Relaxed structures from a DFT study of an O vacancy near the interface of amorphous Al2O3 on amorphous InGa3Zn2O8

They can include metastable forms and reference structures, such as a clean host or a free molecule. Learned potentials proposed many of the starting structures, and made any amorphous part.

A reaction's end (Al52Ga30H2In10O157Zn20, charge +2), relaxed in r2SCAN:
271
Lattice="11 0 0 0 11 0 0 0 25.3497" pbc="T T T"
Ga 8.429 3.94 0.164
O 7.985 9.152 0.151
O 0.334 9.919 0.32
In 2.557 3.918 0.502
Zn 3.624 0.656 0.743
O 5.638 7.128 0.745
Ga 9.649 9.015 0.799
Ga 5.558 5.188 1.013
Ga 3.503 7.349 1.044
Zn 8.067 0.977 1.128
O 9.056 5.438 1.095
In 0.073 6.198 1.14
O 5.82 3.192 1.223
O 3.705 5.475 1.222
O 1.594 7.75 1.234
O 8.992 2.777 1.553
O 3.018 2.275 1.696
O 3.343 10.041 1.714
O 0.384 0.988 1.838
Zn 10.977 2.863 1.773
Zn 1.48 9.722 1.983
O 6.43 0.435 2.091
O 9.073 10.56 2.071
O 9.95 7.768 2.23
O 0.847 4.479 2.275
Ga 5.977 2.094 2.664
Zn 8.389 6.374 2.726
O 6.049 5.467 2.832
O 4.008 7.8 2.813
O 7.331 7.958 3.062
Ga 10.308 0.321 3.264
Zn 8.725 3.603 3.304
In 7.335 9.989 3.335
Ga 5.7 7.25 3.361
Ga 2.814 1.987 3.483
Ga 3.9 9.805 3.453
O 0.409 9.796 3.638
O 7.291 2.431 3.92
O 4.633 2.514 3.907
O 1.013 6.722 3.859
Ga 10.733 8.027 3.915
Zn 4.805 4.565 3.959
O 2.865 0.293 4.077
Ga 1.297 4.826 4.059
O 9.991 1.906 4.243
O 8.76 5.21 4.262
O 5.507 9.775 4.329
Zn 2.846 7.135 4.378
O 1.74 2.955 4.553
O 3.132 5.208 4.694
O 8.729 10.683 4.83
O 3.072 8.904 5.059
Ga 8.289 1.503 5.218
O 5.272 7.208 5.183
Zn 1.689 10.284 5.168
Ga 5.471 2.405 5.62
O 5.91 4.214 5.644
O 10 7.957 5.566
O 0.524 4.715 5.793
Zn 10.68 2.945 5.856
Ga 4.801 8.874 5.972
O 6.664 1.111 6.133
In 7.809 4.993 6.179
Zn 4.805 5.866 6.429
O 8.752 2.852 6.495
In 2.423 3.883 6.538
Zn 10.75 6.331 6.589
In 9.062 9.504 6.618
O 3.997 2.421 6.731
O 0.579 10.289 6.679
O 4.591 10.464 6.974
O 7.017 9.099 7.09
O 0.933 2.479 7.415
O 1.347 7.06 7.44
O 9.188 5.726 7.459
Ga 6.372 10.794 7.503
O 6.326 5.968 7.648
Zn 1.484 0.62 7.717
O 3.633 5.094 7.743
O 4.251 8.04 7.768
Ga 0.856 8.748 7.767
O 8.672 0.177 8.048
Ga 4.397 1.913 8.446
O 10.087 8.837 8.398
In 8.011 2.245 8.476
Ga 3.866 9.779 8.614
O 6.097 1.228 8.715
Zn 2.9 6.725 8.678
O 3.11 0.704 8.85
In 6.18 7.786 8.768
O 2.05 9.447 8.932
Ga 5.452 4.808 8.961
Ga 0.355 2.729 9.196
O 7.129 4.003 9.153
Zn 8.77 5.152 9.244
O 9.643 3.226 9.51
O 5.56 9.759 9.523
O 0.212 0.838 9.623
O 4.471 3.283 9.662
Ga 9.529 10.936 9.731
O 1.618 3.924 9.802
O 7.799 7.257 9.946
Ga 9.512 7.882 9.857
O 4.886 6.289 9.952
Zn 1.887 0.008 10.318
O 10.159 6.24 10.273
O 8.196 1.033 10.539
Zn 6.269 0.299 10.573
O 2.263 6.888 10.664
Ga 3.064 3.31 10.833
O 9.753 9.468 10.909
In 0.788 5.387 11.151
O 3.018 9.823 11.314
O 2.406 1.703 11.487
In 9.124 2.646 11.64
Zn 7.707 6.316 11.717
Ga 4.294 6.388 11.714
Ga 2.196 8.329 11.882
O 10.973 3.558 12.025
O 3.495 4.649 12.043
O 5.277 1.046 12.073
O 8.142 4.488 12.13
O 5.961 6.94 12.392
Zn 3.628 0.181 12.542
Ga 9.789 9.092 12.739
O 10.242 1.113 12.793
Ga 1.032 1.518 12.767
O 8.414 7.857 12.928
O 0.584 8.33 12.904
O 3.418 7.479 13.027
O 0.748 5.625 13.247
Ga 6.139 1.888 13.423
O 1.9 0.019 13.509
Ga 6.649 8.262 13.509
O 7.99 2.141 13.621
O 5.941 3.695 13.716
Al 0.153 4.066 13.79
Al 7.795 4.104 13.82
Zn 4.063 4.172 13.786
O 6.509 10.049 13.809
O 1.366 2.776 14.012
Al 0.734 7.063 14.177
O 9.68 10.064 14.303
Ga 9.409 1.001 14.542
O 9.525 4.076 14.549
O 7.465 5.597 14.821
Al 3.695 7.513 14.851
O 5.499 1.386 15.149
O 4.155 5.721 15.066
O 5.765 7.625 15.122
O 3.337 9.318 15.119
O 10.31 7.292 15.151
Al 1.953 10.46 15.16
O 2.034 6.848 15.304
Al 6.454 10.867 15.338
O 3.265 3.455 15.561
Al 5.844 5.805 15.647
Al 8.798 6.493 15.656
Al 9.932 8.993 15.692
Al 1.495 2.523 15.794
O 0.777 4.314 15.8
O 8.074 0.392 15.905
O 10.554 1.946 15.889
Al 2.458 5.159 15.874
O 2.281 0.937 16.055
O 8.325 8.229 16.084
O 0.59 9.643 16.096
Al 4.791 2.727 16.187
Al 9.919 3.668 16.331
O 5.834 4.146 16.534
O 5.743 9.818 16.56
Al 6.647 8.241 16.723
Al 4.063 9.365 16.749
O 8.216 2.943 16.934
O 9.104 5.271 16.928
O 4.028 7.647 17.013
O 6.743 6.399 17.198
Al 7.409 4.476 17.328
Al 8.064 1.278 17.449
O 2.46 5.359 17.635
O 4.35 1.926 17.67
O 2.887 10.15 17.69
O 1.624 2.608 17.754
Al 1.091 9.599 17.848
Al 2.715 1.007 17.897
O 10.482 3.625 18.225
Al 2.888 7.002 18.173
O 6.641 0.675 18.34
O 1.389 7.915 18.384
O 9.441 0.933 18.514
Al 0.022 1.873 18.502
Al 1.308 4.309 18.53
O 6.993 8.571 18.456
O 10.311 9.177 18.456
O 0.981 0.271 18.561
Al 7.36 6.864 18.916
O 7.616 4.758 19.077
Al 9.516 5.012 19.106
Al 5.195 1.585 19.203
O 9.107 6.818 19.177
Al 10.771 7.549 19.239
Al 6.497 10.1 19.332
O 0.303 5.704 19.372
Al 9.542 10.412 19.459
O 3.412 0.947 19.707
O 3.632 6.805 19.741
O 4.876 9.354 19.692
O 2.218 4.136 20.103
O 6.108 6.448 20.093
O 0.634 2.004 20.202
O 6.038 2.913 20.154
O 8.024 10.139 20.285
Al 1.193 0.26 20.424
Al 6.247 4.709 20.51
O 5.732 0.471 20.62
O 2.219 9.771 20.61
Al 5.057 7.827 20.65
Al 3.93 10.498 20.701
O 9.716 4.497 20.816
Al 3.124 5.512 20.795
O 10.566 10.623 20.83
O 0.077 7.765 21.012
Al 1.591 2.947 21.277
Al 0.208 5.578 21.322
O 4.537 4.664 21.431
Al 6.563 1.786 21.501
Al 1.891 8.206 21.507
O 1.867 6.313 21.733
O 6.401 8.474 21.714
O 3.715 8.178 21.892
Al 7.713 9.537 21.93
O 8.282 2.154 22.013
Al 8.765 3.876 22.117
O 7.253 4.824 22.063
O 1.236 0.587 22.252
O 2.935 2.466 22.34
O 0.676 3.997 22.342
O 4.054 10.872 22.534
Al 10.789 10.52 22.584
Al 4.299 3.497 22.741
O 10.063 6.235 22.666
O 9.3 9.274 22.675
O 7.136 0.008 22.924
O 5.749 2.502 22.891
Al 10.393 7.929 22.901
Al 2.702 0.857 23.122
O 0.932 8.964 23.052
Al 8.429 1.16 23.515
Al 6.639 5.75 23.457
H 9.803 5.755 23.463
O 5.069 6.354 23.462
Al 4.327 7.894 23.496
Al 5.464 10.743 23.645
O 9.418 3.984 23.836
O 10.065 0.57 23.916
Al 0.216 3.889 24.017
H 7.553 7.033 24.042
O 5.479 9.086 24.219
O 4.172 3.574 24.493
O 3.003 8.022 24.643
O 2.18 0.533 24.736
O 7.635 2.011 24.838
Al 5.768 2.593 24.81
O 10.573 7.699 24.779
O 5.116 0.908 24.895
O 6.762 4.622 24.855
O 1.053 5.129 24.926
Al 1.257 8.478 24.875
O 0.552 2.576 25.116
Al 6.675 8.141 25.124
Al 0.503 0.763 25.335

A reaction's end (Al52Ga30H2In10O157Zn20, charge +2), relaxed in r2SCAN:
271
Lattice="11 0 0 0 11 0 0 0 25.3497" pbc="T T T"
Ga 8.285 3.911 0.144
O 7.869 8.796 0.055
O 0.204 9.851 0.242
In 2.409 3.868 0.588
Zn 3.571 0.628 0.752
Ga 9.499 8.939 0.779
O 5.485 7.163 0.96
Zn 7.975 0.986 1.118
Ga 5.447 5.191 1.097
O 8.834 5.408 1.119
Ga 3.368 7.32 1.103
O 3.595 5.44 1.248
In 10.925 6.138 1.176
O 1.483 7.714 1.233
O 5.799 3.241 1.286
O 8.903 2.757 1.559
O 2.959 2.231 1.747
O 3.234 10.015 1.712
O 0.251 0.901 1.776
Zn 10.875 2.781 1.772
Zn 1.353 9.741 1.909
O 8.922 10.479 1.985
O 6.349 0.456 2.112
O 9.83 7.71 2.24
O 0.713 4.415 2.311
Ga 5.906 2.108 2.704
Zn 8.239 6.379 2.759
O 5.954 5.472 2.906
O 3.822 7.78 2.889
Ga 10.163 0.247 3.214
O 7.224 7.957 3.177
Zn 8.65 3.638 3.271
Ga 5.559 7.276 3.353
In 7.199 9.985 3.362
Ga 2.756 1.965 3.531
Ga 3.743 9.764 3.463
O 0.298 9.754 3.588
O 7.229 2.468 3.941
O 0.918 6.672 3.866
Ga 10.643 7.984 3.903
O 4.567 2.513 3.953
Zn 4.726 4.57 4.033
O 2.751 0.266 4.093
Ga 1.201 4.786 4.086
O 9.945 1.867 4.189
O 8.72 5.215 4.271
O 5.357 9.762 4.33
Zn 2.724 7.103 4.484
O 1.656 2.917 4.59
O 3.034 5.168 4.732
O 8.675 10.68 4.767
O 2.906 8.9 5.119
Zn 1.518 10.291 5.133
Ga 8.265 1.514 5.184
O 5.114 7.22 5.198
Ga 5.459 2.414 5.64
O 9.959 7.959 5.574
O 5.889 4.224 5.686
Zn 10.702 2.856 5.822
O 0.467 4.68 5.834
Ga 4.629 8.875 5.984
O 6.642 1.088 6.095
In 7.808 4.979 6.191
O 8.751 2.839 6.473
Zn 4.8 5.871 6.466
In 2.394 3.884 6.567
Zn 10.715 6.329 6.573
In 9.088 9.556 6.619
O 0.446 10.298 6.664
O 3.99 2.435 6.756
O 4.544 10.464 6.983
O 7.059 9.14 7.129
O 0.945 2.423 7.416
O 1.34 7.063 7.381
O 9.166 5.741 7.479
Ga 6.323 10.794 7.461
Zn 1.494 0.548 7.743
O 6.322 6.001 7.669
Ga 0.821 8.737 7.723
O 3.617 5.101 7.767
O 4.208 8.063 7.821
O 8.769 0.217 8.052
O 10.078 8.808 8.401
Ga 4.421 1.942 8.467
In 8.044 2.234 8.463
O 6.123 1.231 8.684
Zn 2.865 6.724 8.668
Ga 3.85 9.812 8.663
In 6.183 7.83 8.758
O 1.99 9.585 8.812
O 3.146 0.74 8.895
Ga 5.475 4.834 8.978
O 7.145 3.999 9.123
Ga 0.38 2.724 9.183
Zn 8.781 5.12 9.243
O 9.669 3.23 9.505
O 5.55 9.78 9.536
O 0.23 0.867 9.68
O 4.51 3.311 9.68
Ga 9.566 10.941 9.744
O 1.632 3.942 9.783
Ga 9.491 7.902 9.866
O 4.901 6.311 9.981
O 7.76 7.371 10.002
Zn 1.89 0.052 10.336
O 10.042 6.233 10.36
Zn 6.316 0.298 10.547
O 8.224 1.033 10.546
O 2.088 6.944 10.541
Ga 3.082 3.353 10.825
O 9.812 9.479 10.923
In 0.75 5.401 11.119
O 3.033 9.809 11.232
O 2.466 1.733 11.487
In 9.183 2.629 11.637
Zn 7.864 6.317 11.709
Ga 4.483 6.35 11.767
Ga 2.223 8.299 11.805
O 0.031 3.555 12.01
O 3.555 4.678 12.042
O 5.335 1.038 12.055
O 8.207 4.471 12.125
Zn 3.687 0.168 12.471
O 6.109 6.88 12.46
O 10.315 1.106 12.788
Ga 1.102 1.523 12.766
Ga 9.883 9.115 12.755
O 3.506 7.488 12.927
O 0.669 8.353 12.917
O 8.535 7.848 12.96
O 0.769 5.651 13.227
Ga 6.201 1.893 13.391
O 1.994 0.024 13.484
Ga 6.775 8.268 13.509
O 8.053 2.132 13.612
O 6.007 3.7 13.694
Al 0.226 4.073 13.764
Zn 4.119 4.147 13.771
Al 7.869 4.092 13.815
O 6.599 10.052 13.786
O 1.45 2.793 13.993
Al 0.789 7.078 14.179
O 9.762 10.071 14.328
Ga 9.483 0.997 14.539
O 9.608 4.056 14.525
Al 3.766 7.517 14.746
O 7.549 5.575 14.852
O 4.232 5.74 15.02
O 5.569 1.402 15.124
O 5.826 7.644 15.1
O 3.411 9.289 15.104
Al 2.046 10.469 15.135
O 10.403 7.318 15.203
O 2.128 6.852 15.261
Al 6.521 10.886 15.307
O 3.343 3.47 15.54
Al 5.906 5.835 15.63
Al 8.876 6.523 15.654
Al 10.015 9.023 15.747
Al 1.581 2.529 15.777
O 0.868 4.317 15.793
O 8.137 0.391 15.897
O 10.652 1.933 15.861
Al 2.543 5.173 15.863
O 2.367 0.948 16.039
O 8.379 8.253 16.058
O 0.698 9.663 16.068
Al 4.87 2.745 16.163
Al 10.024 3.65 16.298
O 5.898 4.177 16.506
O 5.793 9.853 16.525
Al 6.692 8.282 16.684
Al 4.131 9.347 16.737
O 8.295 2.94 16.847
O 9.221 5.266 16.89
O 4.174 7.652 17.1
Al 7.514 4.491 17.204
O 6.843 6.435 17.174
Al 8.126 1.295 17.426
O 4.417 1.969 17.647
O 2.594 5.343 17.628
O 2.974 10.17 17.669
O 1.716 2.598 17.776
Al 1.196 9.61 17.813
Al 2.797 1.018 17.892
O 10.56 3.575 18.172
Al 3.012 6.973 18.215
O 6.691 0.75 18.341
O 1.511 7.921 18.329
O 10.364 9.162 18.32
O 7.044 8.659 18.417
O 9.498 0.9 18.483
Al 0.085 1.848 18.502
Al 1.449 4.3 18.545
O 1.044 0.248 18.581
Al 7.455 6.983 18.842
O 7.75 4.689 18.949
Al 9.628 5 18.97
O 9.186 6.818 19.049
Al 10.867 7.526 19.101
Al 5.225 1.66 19.2
O 0.4 5.68 19.247
Al 6.532 10.183 19.34
Al 9.559 10.349 19.399
O 3.503 0.969 19.669
O 4.925 9.405 19.719
O 3.734 6.718 19.805
O 6.236 6.478 20.045
O 0.662 1.963 20.224
O 5.92 3.098 20.17
O 2.349 4.149 20.193
Al 6.612 4.749 20.299
O 8.05 10.13 20.282
Al 1.149 0.199 20.466
O 5.812 0.607 20.63
Al 5.102 7.854 20.649
O 2.265 9.761 20.641
O 9.745 4.524 20.678
Al 3.951 10.55 20.691
O 0.132 7.716 20.839
O 10.544 10.513 20.803
Al 3.152 5.563 20.992
Al 1.513 2.998 21.291
Al 0.133 5.717 21.262
Al 6.576 1.982 21.506
Al 1.817 8.179 21.523
O 6.349 8.575 21.745
O 1.809 6.312 21.79
O 3.713 8.061 21.908
O 8.249 2.382 22.022
O 7.228 4.895 21.987
Al 7.696 9.597 21.956
O 4.462 4.934 22.122
Al 8.932 4.308 22.215
O 1.157 0.409 22.296
O 2.805 2.36 22.333
O 0.589 3.99 22.363
O 4.054 10.884 22.525
O 9.923 6.066 22.562
Al 10.693 10.361 22.588
O 9.248 9.145 22.685
O 5.652 2.553 22.905
Al 4.098 3.352 22.866
O 7.172 0.081 22.955
O 0.803 8.779 23.05
Al 2.612 0.743 23.132
Al 10.191 7.694 23.058
Al 6.006 5.353 23.182
Al 8.442 1.351 23.467
Al 4.298 8.107 23.529
Al 5.484 10.881 23.658
O 5.621 6.922 23.767
O 9.997 0.553 23.872
O 9.352 3.876 23.937
H 8.035 6.606 23.858
Al 0.132 3.939 24.045
O 5.318 9.302 24.371
O 4.014 3.517 24.581
H 8.256 6.481 24.56
O 2.942 7.949 24.639
O 6.487 4.552 24.743
O 2.115 0.469 24.756
O 7.552 2.051 24.85
O 10.472 7.581 24.847
O 5.053 0.998 24.922
Al 5.704 2.669 24.868
Al 1.162 8.378 24.87
O 0.984 5.137 24.99
O 0.528 2.57 25.112
Al 6.377 8.051 25.085
Al 0.403 0.728 25.267

A reaction's end (Al52Ga30H2In10O157Zn20, charge +2), relaxed in r2SCAN:
271
Lattice="11 0 0 0 11 0 0 0 25.3497" pbc="T T T"
O 7.984 9.074 0.029
Ga 8.379 3.969 0.08
In 2.505 3.832 0.298
O 0.348 9.941 0.282
O 5.353 7.053 0.53
Al 6.333 8.488 0.473
Zn 3.623 0.748 0.718
Ga 5.475 5.185 0.888
O 8.937 5.48 1.049
Ga 3.34 7.19 1.032
Ga 9.672 9.075 0.955
Zn 8.057 1.101 1.103
O 5.768 3.266 1.168
O 3.615 5.333 1.303
In 10.949 6.207 1.347
O 1.488 7.757 1.294
O 8.949 2.841 1.521
Zn 10.969 2.928 1.59
O 0.297 1.037 1.727
O 2.93 2.333 1.695
O 3.338 10.164 1.745
Zn 1.484 9.782 1.916
O 9.003 10.588 2.022
O 6.405 0.554 2.067
O 6.759 8.433 2.261
O 9.641 7.807 2.406
O 0.402 4.495 2.539
Ga 5.99 2.23 2.632
O 6.082 5.673 2.732
Zn 8.156 6.232 2.651
O 3.844 7.81 2.764
Ga 10.295 0.398 3.182
Zn 8.881 3.657 3.304
Ga 5.556 7.416 3.282
In 7.237 10.171 3.37
Ga 2.796 2.086 3.482
Ga 3.816 9.926 3.482
O 0.351 9.841 3.583
Zn 4.764 4.711 3.849
O 7.32 2.545 3.869
O 4.621 2.635 3.859
O 0.874 6.767 3.874
Ga 10.614 8.093 3.976
O 2.813 0.4 4.134
Ga 1.217 4.861 4.144
O 9.991 1.932 4.243
O 8.677 5.296 4.263
Zn 2.697 7.213 4.308
O 5.439 9.798 4.33
O 1.763 3.029 4.617
O 3.1 5.324 4.666
O 8.666 10.736 4.804
O 3.002 8.958 5.032
O 5.37 7.306 5.123
Ga 8.27 1.588 5.177
Zn 1.597 10.36 5.152
Ga 5.441 2.536 5.578
O 5.871 4.337 5.552
O 9.94 8.031 5.642
Zn 10.667 2.954 5.923
O 0.5 4.745 5.887
O 6.605 1.184 6.025
Ga 4.697 8.891 5.974
In 7.766 5.061 6.187
Zn 4.768 5.945 6.353
O 8.72 2.908 6.47
In 2.406 3.901 6.593
Zn 10.715 6.377 6.641
In 9.088 9.635 6.661
O 0.506 10.323 6.67
O 4.026 2.494 6.751
O 4.525 10.504 6.947
O 7.04 9.217 7.121
O 0.929 2.475 7.448
O 1.322 7.113 7.447
Ga 6.298 10.878 7.367
O 9.148 5.77 7.475
O 6.276 6.059 7.608
O 3.633 5.164 7.715
O 4.219 8.086 7.734
Zn 1.464 0.599 7.795
Ga 0.817 8.789 7.78
O 8.815 0.298 8.019
Ga 4.428 1.964 8.463
In 8.026 2.267 8.475
O 10.072 8.922 8.475
Ga 3.849 9.841 8.629
O 6.12 1.226 8.668
Zn 2.878 6.761 8.7
In 6.17 7.855 8.764
O 3.145 0.771 8.896
Ga 5.415 4.881 8.912
O 2.016 9.594 8.863
O 7.095 4.045 9.043
Ga 0.353 2.76 9.236
Zn 8.741 5.167 9.249
O 9.628 3.25 9.51
O 5.492 9.754 9.563
O 0.243 0.879 9.675
O 4.483 3.348 9.655
Ga 9.585 10.924 9.724
O 1.63 3.974 9.784
O 4.835 6.348 9.941
Ga 9.487 7.926 9.915
O 7.77 7.316 9.954
O 10.069 6.251 10.327
Zn 1.918 0.086 10.387
O 8.207 1 10.516
Zn 6.291 0.262 10.553
O 2.097 6.971 10.585
Ga 3.075 3.364 10.833
O 9.797 9.492 10.966
In 0.759 5.431 11.132
O 3 9.822 11.31
O 2.441 1.773 11.536
In 9.13 2.569 11.65
Zn 7.853 6.298 11.735
Ga 4.448 6.367 11.759
O 10.997 3.519 11.934
Ga 2.211 8.306 11.891
O 5.311 1.026 12.047
O 3.528 4.689 12.045
O 8.238 4.453 12.147
O 6.092 6.889 12.399
Zn 3.684 0.15 12.549
O 10.3 1.105 12.828
Ga 1.086 1.561 12.834
Ga 9.863 9.097 12.802
O 8.509 7.834 12.93
O 3.498 7.465 12.969
O 0.644 8.324 12.981
O 0.622 5.629 13.245
Ga 6.175 1.864 13.402
O 1.965 0.063 13.517
Ga 6.75 8.233 13.527
O 8.025 2.105 13.614
Al 0.047 4.04 13.649
O 5.99 3.677 13.652
Zn 4.111 4.135 13.776
Al 7.832 4.075 13.832
O 6.575 10.028 13.765
O 1.285 2.868 14.091
Al 0.724 7.032 14.243
O 9.727 10.027 14.376
Ga 9.448 0.95 14.58
O 9.566 4.013 14.6
O 7.519 5.581 14.804
Al 3.751 7.477 14.816
O 4.228 5.69 15.028
O 5.529 1.353 15.113
O 5.8 7.599 15.081
O 3.354 9.279 15.077
Al 1.988 10.449 15.155
O 2.1 6.756 15.253
O 10.346 7.255 15.281
Al 6.497 10.837 15.304
O 3.309 3.411 15.519
Al 5.901 5.773 15.635
Al 8.803 6.462 15.739
Al 9.961 8.973 15.826
O 8.101 0.342 15.91
O 10.565 1.88 15.899
Al 1.472 2.487 15.866
Al 2.581 5.113 15.906
O 2.304 0.923 16.054
O 8.312 8.204 16.079
O 0.656 9.63 16.076
Al 4.815 2.676 16.181
O 0.883 4.257 16.201
Al 9.898 3.553 16.413
O 5.863 4.101 16.492
O 5.761 9.8 16.5
Al 6.626 8.212 16.717
Al 4.091 9.357 16.702
O 9.07 5.163 16.948
O 8.178 2.839 16.952
O 4.12 7.644 16.989
O 6.756 6.366 17.182
Al 7.399 4.384 17.36
Al 8.078 1.177 17.485
O 2.728 5.313 17.648
O 4.377 1.89 17.663
O 2.937 10.143 17.66
O 1.622 2.482 17.838
Al 1.163 9.566 17.82
Al 2.749 0.968 17.938
Al 1.271 4.316 18.233
Al 2.996 6.987 18.172
O 6.639 0.579 18.335
O 10.377 3.425 18.274
O 1.498 7.904 18.288
O 10.317 9.075 18.284
O 6.966 8.551 18.434
O 0.986 0.161 18.647
O 9.442 0.776 18.55
Al 0.02 1.77 18.615
O 0.226 5.685 18.727
Al 7.354 6.852 18.92
Al 9.556 5.017 19.018
Al 10.842 7.409 19.037
O 7.605 4.738 19.086
O 9.088 6.821 19.136
Al 5.218 1.504 19.197
Al 6.488 10.044 19.37
Al 9.537 10.212 19.431
O 3.509 0.85 19.695
O 3.628 6.823 19.797
O 4.894 9.289 19.769
O 2.021 4.189 20.008
O 6.049 2.883 20.074
O 6.132 6.47 20.147
O 0.584 1.835 20.336
O 8.029 9.959 20.304
Al 1.099 0.088 20.522
Al 6.251 4.687 20.467
O 5.838 0.434 20.643
O 2.199 9.666 20.638
Al 3.094 5.437 20.71
Al 3.895 10.399 20.739
O 9.847 4.668 20.791
O 0.239 7.447 20.787
Al 5.027 7.783 20.787
O 10.508 10.344 20.874
Al 1.52 2.982 21.211
O 4.508 4.568 21.303
Al 6.609 1.825 21.425
Al 0.285 5.668 21.496
Al 1.874 8.058 21.539
O 2.009 6.207 21.84
O 8.322 2.173 21.921
O 6.275 8.536 21.909
Al 8.853 3.927 22.046
O 7.28 4.757 21.975
O 3.684 8.216 22.008
Al 7.658 9.509 21.969
O 2.881 2.382 22.221
O 1.18 0.293 22.356
O 0.716 3.962 22.376
O 4.058 10.875 22.545
Al 4.263 3.416 22.613
Al 10.723 10.241 22.651
O 5.743 2.471 22.822
O 9.167 9.066 22.843
O 10.455 5.984 23.037
O 7.201 10.987 23.001
Al 2.652 0.815 23.078
O 0.712 8.664 23.109
Al 6.779 5.805 23.343
O 5.196 6.397 23.278
Al 10.039 7.599 23.357
Al 8.466 1.257 23.464
Al 4.407 7.895 23.59
Al 5.474 10.786 23.647
H 8.022 6.834 23.675
O 9.334 3.818 23.804
O 10.023 0.493 23.914
Al 0.067 4.325 23.948
O 4.149 3.6 24.371
H 8.2 9.125 24.424
O 5.409 9.213 24.481
O 2.179 0.676 24.738
Al 5.771 2.65 24.718
O 2.948 7.935 24.669
O 7.599 2.04 24.8
O 6.711 4.645 24.772
O 5.117 0.977 24.888
Al 1.191 8.387 24.892
O 0.526 2.743 25.022
O 1.023 5.245 25.138
O 10.398 7.717 25.101
Al 0.462 0.859 25.205
